Relaxed surfaces of CTi2Au2 (P-3m1)

Miller indices refer to the conventional cell with roughly a = 3.1 Å, c = 8.9 Å. A slab's termination, or an adsorbate's site, needn't be the most stable one. Unless it was free, the lattice is the bulk crystal's, which may come from another functional.

A (0001) slab (2 Au, 1 C and 2 Ti atoms), relaxed in RPBE:
5
Lattice="3.1063 0 0 -1.5532 2.6902 0 0 0 21.4092" pbc="T T F"
Au 0 1.793 7.402
Ti 1.553 0.897 9.561
C 0 0 10.705
Ti 0 1.793 11.848
Au 1.553 0.897 14.007

A (0001) slab with CO added as an adsorbate (6 Au, 4 C, 1 O and 6 Ti atoms), relaxed in RPBE with the first 9 atoms held:
17
Lattice="0 5.3803 0 -4.6595 2.6902 0 0 0 21.4092" pbc="T T F"
Au -3.106 1.793 6.152
Au 0 1.793 6.152
Au -1.553 4.484 6.152
Ti -1.553 0.897 8.311
Ti -3.106 3.587 8.311
Ti 0 3.587 8.311
C 0 0 9.455
C -1.553 2.69 9.455
C -3.106 5.38 9.455
Ti -3.106 1.818 10.598
Ti -4.638 4.471 10.598
Ti -1.575 4.471 10.598
Au -1.553 0.897 12.72
Au 0 3.587 12.72
Au -3.108 3.587 12.949
C -3.111 3.574 15.024
O -3.123 3.547 16.175

A (0001) slab with CO added as an adsorbate (6 Au, 4 C, 1 O and 6 Ti atoms), relaxed in RPBE with the first 9 atoms held:
17
Lattice="0 5.3803 0 -4.6595 2.6902 0 0 0 21.4092" pbc="T T F"
Au -3.106 1.793 6.152
Au 0 1.793 6.152
Au -1.553 4.484 6.152
Ti -1.553 0.897 8.311
Ti -3.106 3.587 8.311
Ti 0 3.587 8.311
C 0 0 9.455
C -1.553 2.69 9.455
C -3.106 5.38 9.455
Ti -3.106 1.793 10.608
Ti 0 1.793 10.608
Ti -1.553 4.484 10.608
Au -1.553 0.897 12.768
Au -3.106 3.587 12.768
Au 0 3.587 12.768
C -3.534 2.04 17.351
O -4.404 2.543 17.889
